Relaxed structures from a DFT study of interstitial H at the Σ7 (321)[-111] symmetric tilt grain boundary in CsCl-type NiAl

They can include metastable forms and reference structures, such as a clean host or a free molecule. Learned potentials proposed many of the starting structures, and made any amorphous part.

A periodic cell (Al102HNi102), relaxed in r2SCAN with the first 30 atoms held:
205
Lattice="8.267 -6.1864 0 6.6136 6.1864 0 0 0 26.4882" pbc="T T T"
Ni 4.889 -1.065 0.619
Ni 9.85 -1.065 0.619
Al 2.415 -1.02 0.623
Al 7.375 -1.02 0.623
Al 12.336 -1.02 0.623
Ni 6.543 5.121 0.619
Al 7.396 -4.945 1.087
Al 4.09 1.241 1.087
Al 9.05 1.241 1.087
Ni 1.607 1.285 1.193
Ni 6.567 1.285 1.193
Ni 11.527 1.285 1.193
Al 2.444 1.019 24.663
Al 7.404 1.019 24.663
Al 12.364 1.019 24.663
Ni 3.351 -1.249 24.97
Al 5.839 -1.201 24.968
Ni 8.311 -1.249 24.97
Al 10.8 -1.201 24.968
Ni 13.272 -1.249 24.97
Al 7.493 4.985 24.968
Ni 8.145 -5.233 25.117
Ni 4.839 0.953 25.117
Ni 9.799 0.953 25.117
Ni 6.596 -3.211 26.038
Al 9.125 -3.242 26.006
Al 5.818 2.944 26.006
Al 10.779 2.944 26.006
Ni 3.29 2.975 26.038
Ni 8.25 2.975 26.038
Ni 6.432 -2.782 2.068
Ni 11.393 -2.782 2.071
Al 3.996 -2.745 2.133
Al 8.957 -2.746 2.138
Al 5.649 3.441 2.136
Ni 8.085 3.404 2.065
Al 0.768 -0.504 2.795
Ni 3.263 -0.47 2.775
Al 5.728 -0.502 2.794
Ni 8.224 -0.47 2.771
Al 10.689 -0.505 2.796
Ni 13.185 -0.473 2.776
Ni 8.144 -4.516 3.525
Ni 4.839 1.673 3.527
Ni 9.8 1.671 3.521
Al 2.371 1.67 3.555
Al 7.331 1.671 3.551
Al 12.291 1.67 3.554
Al 7.344 -2.29 4.314
Al 12.307 -2.29 4.32
Al 8.999 3.896 4.312
Ni 4.878 -2.294 4.353
Ni 9.84 -2.299 4.363
Ni 6.539 3.887 4.355
Ni 1.577 -0.09 5.068
Al 4.054 -0.081 5.088
Ni 6.534 -0.081 5.068
Al 9.01 -0.084 5.077
Ni 11.496 -0.085 5.073
Al 13.974 -0.086 5.09
Al 9.003 -4.081 5.849
Al 10.66 2.116 5.848
Ni 6.53 -4.064 5.856
Ni 3.223 2.126 5.858
Al 5.699 2.117 5.861
Ni 8.18 2.126 5.851
Ni 3.247 -1.871 6.599
Ni 8.212 -1.872 6.601
Al 5.722 -1.848 6.617
Al 10.685 -1.849 6.641
Ni 4.895 4.326 6.61
Al 7.371 4.331 6.633
Al 2.376 0.346 7.341
Al 7.335 0.357 7.343
Al 12.293 0.353 7.348
Ni 8.151 -5.847 7.397
Ni 4.845 0.345 7.395
Ni 9.793 0.354 7.357
Al 7.364 -3.631 8.147
Al 4.055 2.563 8.14
Al 9.01 2.563 8.143
Ni 4.889 -3.575 8.17
Ni 9.835 -3.612 8.157
Ni 6.536 2.597 8.197
Ni 6.608 -1.433 8.876
Al 9.062 -1.403 8.93
Ni 8.267 4.76 8.906
Al 4.092 -1.399 8.954
Ni 11.57 -1.416 8.96
Al 5.746 4.793 8.96
Al 8.971 -5.457 9.641
Al 5.667 0.715 9.635
Ni 3.132 0.766 9.594
Ni 8.097 0.75 9.606
Al 10.618 0.781 9.568
Ni 13.043 0.789 9.603
Ni 8.245 -3.132 10.42
Al 10.73 -3.142 10.427
Ni 4.938 3.004 10.399
Ni 9.885 3.04 10.421
Al 5.743 -3.052 10.486
Al 7.396 3.148 10.495
Ni 9.993 -0.987 11.308
Al 2.515 -1.006 11.421
Al 7.42 -1.009 11.361
Al 12.485 -1.041 11.399
Al 7.386 -4.964 11.726
Al 4.077 1.212 11.734
Al 8.998 1.229 11.715
Ni 11.5 1.216 11.715
Ni 1.6 1.272 11.744
Ni 6.562 1.257 11.734
Ni 5.067 -0.938 11.943
Ni 6.748 5.26 11.945
H 10.486 0.164 12.546
Al 9.085 -2.843 12.743
Al 4.108 -2.941 12.763
Ni 6.66 -2.942 12.803
Ni 11.559 -2.933 12.777
Al 5.743 3.246 12.764
Ni 8.284 3.223 12.812
Ni 8.34 -5.087 13.867
Al 2.544 1.03 13.869
Al 7.493 1.023 13.885
Ni 5.03 1.061 13.877
Ni 9.98 1.068 13.88
Al 12.487 1.065 13.882
Ni 3.349 -1.283 14.437
Al 10.778 -1.268 14.417
Ni 13.243 -1.27 14.405
Al 5.83 -1.24 14.358
Al 7.472 4.958 14.354
Ni 8.307 -1.272 14.531
Ni 6.79 -3.39 15.342
Ni 3.493 2.772 15.318
Ni 8.444 2.793 15.335
Al 9.226 -3.428 15.381
Al 5.923 2.756 15.384
Al 10.88 2.763 15.397
Ni 1.695 0.486 16.022
Ni 6.653 0.481 16.045
Ni 11.612 0.486 16.012
Al 14.11 0.51 16.041
Al 4.189 0.505 16.05
Al 9.148 0.513 16.066
Al 2.583 -1.658 16.808
Ni 5.077 -1.664 16.794
Al 7.539 -1.665 16.842
Ni 10.03 -1.675 16.813
Al 12.503 -1.663 16.8
Ni 6.724 4.526 16.781
Al 5.877 -3.892 17.578
Ni 8.346 -3.885 17.615
Al 2.574 2.294 17.57
Ni 5.041 2.303 17.608
Al 7.53 2.302 17.575
Ni 9.995 2.307 17.616
Al 0.907 0.088 18.341
Ni 3.381 0.091 18.325
Ni 8.341 0.097 18.337
Al 10.83 0.091 18.342
Ni 13.311 0.088 18.318
Al 5.863 0.091 18.353
Al 4.218 -2.105 19.117
Ni 6.691 -2.12 19.125
Al 9.177 -2.107 19.124
Ni 11.655 -2.119 19.106
Al 5.873 4.081 19.111
Ni 8.352 4.069 19.114
Al 7.504 -4.333 19.888
Ni 9.974 -4.314 19.86
Al 4.198 1.857 19.885
Ni 6.671 1.876 19.863
Al 9.159 1.86 19.892
Ni 11.629 1.874 19.861
Al 2.588 -0.348 20.598
Al 7.547 -0.348 20.604
Al 12.509 -0.349 20.594
Ni 5.08 -0.338 20.655
Ni 10.042 -0.335 20.65
Ni 6.738 5.847 20.65
Al 5.866 -2.558 21.403
Ni 8.348 -2.596 21.443
Al 10.828 -2.556 21.396
Ni 5.042 3.592 21.438
Al 7.521 3.63 21.399
Ni 10.001 3.594 21.445
Ni 6.611 -4.759 22.162
Al 9.133 -4.79 22.218
Ni 3.307 1.43 22.16
Al 5.826 1.398 22.219
Ni 8.266 1.43 22.165
Al 10.787 1.398 22.219
Ni 1.836 -0.777 22.846
Ni 6.798 -0.779 22.849
Ni 11.757 -0.779 22.845
Al 4.259 -0.723 22.883
Al 9.219 -0.725 22.881
Al 5.911 5.461 22.88
Al 7.48 -3.128 23.732
Ni 4.994 -3.028 23.663
Ni 9.956 -3.028 23.659
Al 4.173 3.06 23.731
Al 9.133 3.06 23.734
Ni 6.648 3.158 23.66

A periodic cell (Al102HNi102), relaxed in r2SCAN with the first 30 atoms held:
205
Lattice="8.267 -6.1864 0 6.6136 6.1864 0 0 0 26.4882" pbc="T T T"
Ni 4.889 -1.065 0.619
Ni 9.85 -1.065 0.619
Al 2.415 -1.02 0.623
Al 7.375 -1.02 0.623
Al 12.336 -1.02 0.623
Ni 6.543 5.121 0.619
Al 7.396 -4.945 1.087
Al 4.09 1.241 1.087
Al 9.05 1.241 1.087
Ni 1.607 1.285 1.193
Ni 6.567 1.285 1.193
Ni 11.527 1.285 1.193
Al 2.444 1.019 24.663
Al 7.404 1.019 24.663
Al 12.364 1.019 24.663
Ni 3.351 -1.249 24.97
Al 5.839 -1.201 24.968
Ni 8.311 -1.249 24.97
Al 10.8 -1.201 24.968
Ni 13.272 -1.249 24.97
Al 7.493 4.985 24.968
Ni 8.145 -5.233 25.117
Ni 4.839 0.953 25.117
Ni 9.799 0.953 25.117
Ni 6.596 -3.211 26.038
Al 9.125 -3.242 26.006
Al 5.818 2.944 26.006
Al 10.779 2.944 26.006
Ni 3.29 2.975 26.038
Ni 8.25 2.975 26.038
Ni 6.431 -2.782 2.068
Ni 11.391 -2.782 2.069
Al 3.995 -2.745 2.136
Al 8.955 -2.745 2.135
Al 5.648 3.442 2.136
Ni 8.084 3.404 2.069
Al 0.767 -0.503 2.796
Ni 3.263 -0.47 2.775
Al 5.727 -0.503 2.796
Ni 8.223 -0.47 2.774
Al 10.687 -0.502 2.795
Ni 13.183 -0.47 2.774
Ni 8.143 -4.513 3.524
Ni 4.837 1.673 3.526
Ni 9.797 1.673 3.526
Al 2.369 1.672 3.553
Al 7.329 1.672 3.555
Al 12.289 1.672 3.554
Al 7.342 -2.288 4.315
Al 12.302 -2.288 4.315
Al 8.995 3.898 4.316
Ni 4.876 -2.295 4.36
Ni 9.837 -2.294 4.356
Ni 6.53 3.892 4.359
Ni 1.572 -0.082 5.068
Al 4.05 -0.082 5.089
Ni 6.533 -0.082 5.07
Al 9.01 -0.081 5.088
Ni 11.492 -0.081 5.068
Al 13.97 -0.081 5.088
Ni 6.524 -4.059 5.854
Al 9 -4.073 5.852
Ni 3.217 2.126 5.854
Al 5.694 2.114 5.856
Ni 8.178 2.127 5.856
Al 10.654 2.114 5.857
Ni 3.245 -1.868 6.607
Ni 8.204 -1.866 6.604
Al 5.717 -1.848 6.631
Al 10.676 -1.848 6.627
Ni 4.898 4.32 6.604
Al 7.37 4.339 6.629
Al 2.368 0.356 7.341
Al 7.328 0.356 7.343
Al 12.288 0.358 7.34
Ni 8.143 -5.839 7.395
Ni 4.835 0.345 7.394
Ni 9.795 0.345 7.395
Al 7.355 -3.619 8.14
Al 4.049 2.562 8.14
Al 9.009 2.564 8.144
Ni 4.874 -3.584 8.184
Ni 9.831 -3.587 8.172
Ni 6.53 2.603 8.182
Ni 6.608 -1.422 8.907
Ni 11.569 -1.422 8.896
Ni 8.263 4.764 8.902
Al 4.089 -1.39 8.965
Al 9.048 -1.39 8.963
Al 5.742 4.795 8.957
Al 8.964 -5.454 9.629
Al 5.658 0.736 9.626
Al 10.619 0.734 9.626
Ni 3.12 0.785 9.591
Ni 8.081 0.787 9.591
Ni 13.042 0.795 9.587
Ni 8.22 -3.155 10.406
Ni 4.915 3.03 10.41
Ni 9.877 3.035 10.408
Al 5.738 -3.055 10.48
Al 10.69 -3.065 10.454
Al 7.393 3.136 10.48
Al 12.427 -1.007 11.348
Al 2.503 -1.013 11.406
Al 7.467 -1.016 11.402
Al 7.38 -4.983 11.722
Al 4.077 1.198 11.719
Ni 6.565 1.248 11.72
Al 9.035 1.205 11.716
Ni 1.599 1.257 11.724
Ni 11.523 1.254 11.725
Ni 10.035 -0.952 11.846
Ni 5.076 -0.95 11.875
Ni 6.727 5.242 11.912
Ni 11.547 -2.976 12.745
Al 5.768 3.239 12.746
Ni 6.617 -2.969 12.792
Al 4.095 -2.933 12.758
Al 9.039 -2.934 12.759
Ni 8.285 3.213 12.794
Ni 8.329 -5.124 13.87
Al 2.536 1.015 13.864
Al 7.5 1.022 13.866
Al 12.459 1.04 13.868
Ni 5.034 1.063 13.864
Ni 9.979 1.099 13.861
H 12.187 -2.356 14.103
Al 5.819 -1.242 14.335
Al 10.71 -1.178 14.328
Al 7.495 4.941 14.342
Ni 3.35 -1.283 14.451
Ni 8.283 -1.292 14.463
Ni 13.315 -1.233 14.492
Ni 6.788 -3.4 15.327
Ni 3.482 2.761 15.347
Ni 8.456 2.781 15.324
Al 9.223 -3.442 15.389
Al 5.949 2.731 15.398
Al 10.886 2.752 15.39
Ni 1.702 0.474 16.025
Al 4.197 0.498 16.047
Ni 6.664 0.46 16.024
Ni 11.618 0.468 16.015
Al 9.15 0.511 16.05
Al 14.12 0.525 16.067
Al 2.589 -1.669 16.811
Ni 5.083 -1.671 16.784
Al 7.55 -1.672 16.819
Ni 10.047 -1.668 16.769
Al 12.511 -1.663 16.835
Ni 6.734 4.519 16.777
Al 5.88 -3.894 17.574
Ni 8.347 -3.883 17.621
Al 2.569 2.292 17.583
Ni 5.036 2.299 17.61
Al 7.536 2.292 17.575
Ni 10.001 2.3 17.614
Al 0.911 0.086 18.344
Ni 3.388 0.087 18.323
Al 5.87 0.087 18.342
Ni 8.349 0.088 18.326
Al 10.83 0.085 18.34
Ni 13.31 0.094 18.337
Al 4.223 -2.109 19.113
Ni 6.698 -2.12 19.113
Al 9.185 -2.107 19.112
Ni 11.659 -2.12 19.122
Al 5.878 4.076 19.113
Ni 8.353 4.067 19.111
Al 7.507 -4.33 19.892
Ni 9.976 -4.314 19.866
Al 4.201 1.853 19.887
Ni 6.673 1.871 19.863
Al 9.161 1.854 19.887
Ni 11.631 1.871 19.86
Al 2.591 -0.351 20.597
Al 7.551 -0.351 20.598
Ni 5.086 -0.342 20.649
Ni 10.044 -0.341 20.648
Al 12.511 -0.35 20.601
Ni 6.739 5.846 20.65
Al 5.869 -2.559 21.398
Ni 8.351 -2.596 21.443
Al 10.829 -2.559 21.401
Ni 5.044 3.589 21.441
Al 7.523 3.627 21.397
Ni 10.005 3.589 21.441
Ni 6.614 -4.759 22.164
Al 9.134 -4.791 22.221
Ni 3.307 1.427 22.162
Al 5.828 1.395 22.218
Ni 8.268 1.427 22.162
Al 10.788 1.395 22.218
Ni 1.838 -0.782 22.846
Ni 6.798 -0.781 22.846
Ni 11.759 -0.78 22.847
Al 4.26 -0.727 22.88
Al 9.22 -0.726 22.881
Al 5.913 5.459 22.88
Al 7.48 -3.128 23.733
Ni 4.995 -3.028 23.66
Ni 9.956 -3.029 23.662
Al 4.174 3.058 23.732
Al 9.134 3.058 23.732
Ni 6.649 3.158 23.66

A periodic cell (Al102HNi102), relaxed in r2SCAN with the first 30 atoms held:
205
Lattice="8.267 -6.1864 0 6.6136 6.1864 0 0 0 26.4882" pbc="T T T"
Ni 4.889 -1.065 0.619
Ni 9.85 -1.065 0.619
Al 2.415 -1.02 0.623
Al 7.375 -1.02 0.623
Al 12.336 -1.02 0.623
Ni 6.543 5.121 0.619
Al 7.396 -4.945 1.087
Al 4.09 1.241 1.087
Al 9.05 1.241 1.087
Ni 1.607 1.285 1.193
Ni 6.567 1.285 1.193
Ni 11.527 1.285 1.193
Al 2.444 1.019 24.663
Al 7.404 1.019 24.663
Al 12.364 1.019 24.663
Ni 3.351 -1.249 24.97
Al 5.839 -1.201 24.968
Ni 8.311 -1.249 24.97
Al 10.8 -1.201 24.968
Ni 13.272 -1.249 24.97
Al 7.493 4.985 24.968
Ni 8.145 -5.233 25.117
Ni 4.839 0.953 25.117
Ni 9.799 0.953 25.117
Ni 6.596 -3.211 26.038
Al 9.125 -3.242 26.006
Al 5.818 2.944 26.006
Al 10.779 2.944 26.006
Ni 3.29 2.975 26.038
Ni 8.25 2.975 26.038
Ni 6.432 -2.783 2.062
Ni 11.393 -2.782 2.068
Al 3.997 -2.746 2.136
Al 8.957 -2.746 2.13
Al 5.654 3.441 2.138
Ni 8.088 3.405 2.073
Al 0.771 -0.507 2.796
Ni 3.266 -0.476 2.777
Al 5.73 -0.505 2.794
Ni 8.226 -0.471 2.773
Al 10.69 -0.502 2.792
Ni 13.186 -0.47 2.769
Ni 8.149 -4.515 3.519
Ni 4.84 1.668 3.524
Ni 9.803 1.673 3.528
Al 12.294 1.671 3.548
Al 2.374 1.668 3.551
Al 7.335 1.67 3.556
Al 7.349 -2.29 4.308
Ni 9.841 -2.295 4.345
Al 12.308 -2.291 4.311
Al 9.004 3.895 4.324
Ni 4.89 -2.301 4.354
Ni 6.537 3.887 4.366
Ni 1.581 -0.087 5.072
Al 4.058 -0.09 5.091
Ni 6.542 -0.092 5.067
Al 9.018 -0.082 5.086
Ni 11.499 -0.08 5.061
Al 13.976 -0.085 5.076
Ni 6.534 -4.059 5.843
Al 9.012 -4.072 5.842
Al 5.701 2.103 5.848
Ni 3.227 2.117 5.85
Ni 8.189 2.122 5.863
Al 10.664 2.117 5.861
Ni 3.248 -1.863 6.621
Al 5.723 -1.855 6.633
Ni 8.212 -1.873 6.593
Al 10.684 -1.853 6.603
Ni 4.91 4.314 6.597
Al 7.386 4.337 6.641
Al 2.378 0.349 7.348
Al 7.341 0.341 7.341
Al 12.301 0.36 7.334
Ni 8.148 -5.827 7.357
Ni 4.847 0.335 7.399
Ni 9.81 0.34 7.392
Al 7.366 -3.618 8.134
Al 4.066 2.551 8.142
Al 9.025 2.559 8.147
Ni 4.889 -3.582 8.195
Ni 9.852 -3.585 8.162
Ni 6.538 2.57 8.152
Ni 11.57 -1.439 8.84
Ni 6.618 -1.429 8.915
Al 5.766 4.783 8.92
Al 4.103 -1.393 8.978
Al 9.059 -1.406 8.953
Ni 8.275 4.765 8.962
Al 8.974 -5.418 9.577
Al 5.672 0.732 9.636
Al 10.636 0.725 9.625
Ni 3.135 0.789 9.6
Ni 8.1 0.752 9.594
Ni 13.072 0.782 9.588
Ni 8.233 -3.161 10.419
Al 7.435 3.031 10.419
Ni 9.909 3.021 10.421
Ni 4.955 3.055 10.422
Al 5.761 -3.063 10.494
Al 10.703 -3.067 10.473
Al 12.363 -0.994 11.204
Ni 6.691 5.176 11.292
Al 2.536 -1.022 11.444
Al 7.489 -1.021 11.431
Al 7.393 -5.019 11.742
Ni 1.582 1.211 11.707
Al 4.083 1.226 11.725
Al 9.054 1.2 11.729
Ni 11.544 1.242 11.735
Ni 6.57 1.251 11.74
Ni 5.086 -0.942 11.885
Ni 10.028 -0.948 11.951
Al 5.819 3.331 12.724
Ni 6.64 -2.978 12.806
Al 9.079 -2.965 12.765
Al 4.106 -2.949 12.765
Ni 11.639 -2.906 12.796
Ni 8.272 3.233 12.766
H 12.435 -1.585 13.279
Ni 8.327 -5.094 13.894
Al 7.509 1.03 13.868
Ni 10.004 1.044 13.876
Al 12.464 1.034 13.895
Al 2.538 1.056 13.862
Ni 5.029 1.105 13.862
Al 5.814 -1.226 14.329
Al 7.478 4.971 14.313
Ni 3.331 -1.279 14.405
Ni 8.294 -1.288 14.426
Al 10.752 -1.243 14.42
Ni 13.299 -1.263 14.598
Ni 6.779 -3.376 15.339
Ni 8.449 2.79 15.3
Al 9.215 -3.425 15.407
Ni 3.461 2.764 15.367
Al 5.918 2.752 15.383
Al 10.876 2.75 15.387
Ni 1.697 0.49 16.019
Al 4.186 0.501 16.034
Ni 6.649 0.484 16.016
Al 9.142 0.515 16.052
Ni 11.611 0.474 16.051
Al 14.112 0.54 16.08
Al 2.576 -1.662 16.791
Ni 5.07 -1.663 16.774
Al 7.537 -1.651 16.813
Ni 10.024 -1.666 16.813
Ni 6.72 4.531 16.773
Al 12.488 -1.674 16.863
Al 5.869 -3.881 17.58
Ni 8.335 -3.866 17.631
Al 2.562 2.292 17.592
Ni 5.031 2.293 17.619
Al 7.528 2.303 17.561
Ni 9.993 2.307 17.61
Al 0.903 0.094 18.341
Ni 3.383 0.084 18.314
Al 5.863 0.087 18.339
Ni 8.338 0.098 18.325
Ni 13.296 0.103 18.341
Al 10.818 0.094 18.358
Al 4.214 -2.105 19.109
Ni 6.692 -2.114 19.119
Al 9.173 -2.1 19.13
Ni 11.649 -2.12 19.136
Al 5.87 4.082 19.112
Ni 8.343 4.073 19.096
Al 7.5 -4.324 19.898
Ni 9.969 -4.311 19.87
Al 4.193 1.852 19.89
Ni 6.665 1.875 19.854
Al 9.153 1.862 19.884
Ni 11.625 1.879 19.869
Al 2.585 -0.35 20.593
Ni 5.08 -0.341 20.648
Al 7.545 -0.344 20.599
Al 12.505 -0.346 20.606
Ni 6.733 5.852 20.648
Ni 10.039 -0.333 20.66
Al 5.865 -2.555 21.402
Al 10.823 -2.557 21.408
Ni 5.039 3.592 21.438
Al 7.519 3.632 21.391
Ni 10.002 3.593 21.441
Ni 8.345 -2.59 21.452
Ni 6.61 -4.756 22.169
Al 9.13 -4.79 22.223
Ni 3.302 1.427 22.163
Al 5.824 1.398 22.215
Ni 8.264 1.433 22.159
Al 10.784 1.4 22.222
Ni 1.836 -0.782 22.845
Ni 6.795 -0.775 22.848
Ni 11.757 -0.777 22.851
Al 4.257 -0.724 22.88
Al 9.217 -0.72 22.886
Al 5.912 5.46 22.88
Al 7.478 -3.127 23.736
Ni 4.993 -3.028 23.663
Ni 9.953 -3.029 23.665
Al 4.173 3.059 23.732
Al 9.132 3.061 23.732
Ni 6.648 3.159 23.657

A periodic cell (Al102HNi102), relaxed in r2SCAN with the first 30 atoms held:
205
Lattice="8.267 -6.1864 0 6.6136 6.1864 0 0 0 26.4882" pbc="T T T"
Ni 4.889 -1.065 0.619
Ni 9.85 -1.065 0.619
Al 2.415 -1.02 0.623
Al 7.375 -1.02 0.623
Al 12.336 -1.02 0.623
Ni 6.543 5.121 0.619
Al 7.396 -4.945 1.087
Al 4.09 1.241 1.087
Al 9.05 1.241 1.087
Ni 1.607 1.285 1.193
Ni 6.567 1.285 1.193
Ni 11.527 1.285 1.193
Al 2.444 1.019 24.663
Al 7.404 1.019 24.663
Al 12.364 1.019 24.663
Ni 3.351 -1.249 24.97
Al 5.839 -1.201 24.968
Ni 8.311 -1.249 24.97
Al 10.8 -1.201 24.968
Ni 13.272 -1.249 24.97
Al 7.493 4.985 24.968
Ni 8.145 -5.233 25.117
Ni 4.839 0.953 25.117
Ni 9.799 0.953 25.117
Ni 6.596 -3.211 26.038
Al 9.125 -3.242 26.006
Al 5.818 2.944 26.006
Al 10.779 2.944 26.006
Ni 3.29 2.975 26.038
Ni 8.25 2.975 26.038
Ni 6.431 -2.781 2.066
Ni 11.391 -2.782 2.067
Al 3.995 -2.744 2.135
Al 8.955 -2.744 2.132
Al 5.65 3.442 2.136
Ni 8.086 3.405 2.069
Al 0.768 -0.503 2.796
Ni 3.264 -0.47 2.774
Al 5.728 -0.502 2.795
Ni 8.225 -0.468 2.773
Al 10.689 -0.501 2.792
Ni 13.185 -0.468 2.771
Ni 8.145 -4.512 3.521
Ni 4.839 1.672 3.524
Ni 9.799 1.674 3.525
Al 12.291 1.674 3.55
Al 2.37 1.673 3.55
Al 7.331 1.674 3.554
Al 7.344 -2.285 4.31
Al 12.304 -2.287 4.311
Al 8.998 3.9 4.316
Ni 4.879 -2.294 4.357
Ni 9.838 -2.291 4.35
Ni 6.531 3.894 4.359
Ni 1.577 -0.079 5.069
Al 4.054 -0.081 5.088
Ni 6.536 -0.081 5.068
Al 9.014 -0.077 5.086
Ni 11.495 -0.077 5.06
Al 13.974 -0.079 5.084
Ni 6.528 -4.055 5.845
Al 9.005 -4.068 5.847
Ni 3.22 2.125 5.848
Al 5.698 2.113 5.854
Ni 8.182 2.129 5.856
Al 10.658 2.116 5.854
Ni 3.252 -1.866 6.606
Ni 8.208 -1.861 6.594
Al 5.722 -1.845 6.628
Al 10.679 -1.847 6.616
Ni 4.899 4.318 6.596
Al 7.377 4.342 6.627
Al 2.375 0.357 7.342
Al 7.334 0.358 7.341
Al 12.293 0.361 7.328
Ni 8.152 -5.826 7.386
Ni 4.844 0.343 7.397
Ni 9.801 0.347 7.395
Al 7.363 -3.606 8.126
Al 4.054 2.558 8.133
Al 9.015 2.568 8.14
Ni 4.88 -3.578 8.181
Ni 9.838 -3.585 8.171
Ni 6.537 2.598 8.181
Ni 6.616 -1.414 8.909
Ni 11.576 -1.428 8.877
Al 5.755 4.796 8.92
Ni 8.27 4.766 8.909
Al 4.092 -1.389 8.963
Al 9.051 -1.388 8.954
Al 8.967 -5.452 9.627
Al 5.663 0.735 9.633
Al 10.626 0.737 9.624
Ni 3.124 0.788 9.594
Ni 8.085 0.8 9.59
Ni 13.054 0.828 9.56
Ni 8.219 -3.154 10.399
Ni 4.922 3.032 10.396
Ni 9.874 3.031 10.406
Al 10.695 -3.065 10.459
Al 5.737 -3.035 10.483
Al 7.392 3.143 10.483
Al 12.479 -0.974 11.204
Al 2.513 -1.011 11.416
Al 7.48 -1.008 11.413
Al 7.379 -4.979 11.721
Al 4.079 1.215 11.723
Al 9.045 1.202 11.724
Ni 1.603 1.261 11.726
Ni 6.57 1.264 11.726
Ni 11.535 1.271 11.718
Ni 5.081 -0.935 11.916
Ni 6.729 5.245 11.901
Ni 10.075 -0.932 11.983
H 11.432 -1.379 12.721
Ni 6.607 -2.969 12.797
Al 9.023 -2.953 12.764
Ni 11.564 -2.965 12.807
Al 4.087 -2.94 12.762
Ni 8.272 3.216 12.795
Al 5.741 3.262 12.764
Ni 8.327 -5.13 13.871
Al 2.539 1.024 13.87
Al 7.502 1.024 13.866
Al 12.461 1.018 13.874
Ni 5.029 1.069 13.869
Ni 9.993 1.054 13.878
Al 5.824 -1.24 14.347
Al 7.48 4.941 14.345
Ni 3.347 -1.283 14.442
Ni 8.307 -1.286 14.439
Al 10.758 -1.26 14.503
Ni 13.288 -1.283 14.538
Ni 6.794 -3.405 15.325
Ni 3.484 2.769 15.349
Ni 8.451 2.776 15.322
Al 9.225 -3.448 15.397
Al 5.924 2.741 15.394
Al 10.885 2.745 15.387
Ni 1.706 0.472 16.026
Al 4.196 0.497 16.049
Ni 6.663 0.469 16.025
Ni 11.628 0.479 16.042
Al 9.151 0.504 16.06
Al 14.121 0.512 16.064
Al 2.59 -1.673 16.806
Ni 5.08 -1.674 16.782
Al 7.544 -1.672 16.812
Ni 10.024 -1.687 16.836
Al 12.507 -1.676 16.841
Ni 6.739 4.514 16.786
Al 5.882 -3.892 17.578
Ni 8.347 -3.884 17.625
Al 2.573 2.281 17.587
Ni 5.039 2.289 17.621
Al 7.535 2.288 17.572
Ni 10.003 2.295 17.613
Al 0.909 0.084 18.346
Ni 3.388 0.079 18.326
Al 5.869 0.08 18.343
Ni 8.345 0.081 18.329
Ni 13.307 0.092 18.333
Al 10.828 0.085 18.355
Al 4.22 -2.113 19.113
Ni 6.693 -2.123 19.117
Al 9.176 -2.113 19.135
Ni 11.655 -2.127 19.126
Al 5.875 4.075 19.116
Ni 8.348 4.064 19.104
Al 7.505 -4.333 19.895
Ni 9.975 -4.321 19.872
Al 4.198 1.847 19.892
Ni 6.669 1.868 19.859
Al 9.158 1.852 19.887
Ni 11.63 1.872 19.866
Al 2.589 -0.357 20.598
Al 7.549 -0.352 20.601
Al 12.51 -0.352 20.602
Ni 5.083 -0.346 20.65
Ni 10.044 -0.341 20.658
Ni 6.736 5.845 20.651
Al 5.868 -2.561 21.402
Al 10.827 -2.562 21.406
Ni 5.041 3.588 21.44
Al 7.521 3.625 21.395
Ni 10.003 3.587 21.442
Ni 8.348 -2.599 21.451
Ni 6.613 -4.761 22.168
Al 9.133 -4.795 22.225
Ni 3.305 1.423 22.166
Al 5.826 1.394 22.218
Ni 8.267 1.427 22.163
Al 10.787 1.395 22.222
Ni 1.838 -0.785 22.846
Ni 6.797 -0.781 22.848
Ni 11.758 -0.78 22.849
Al 4.259 -0.729 22.88
Al 9.219 -0.726 22.884
Al 5.912 5.456 22.88
Al 7.479 -3.128 23.735
Ni 4.995 -3.03 23.664
Ni 9.955 -3.03 23.665
Al 4.174 3.058 23.732
Al 9.133 3.058 23.732
Ni 6.649 3.157 23.66
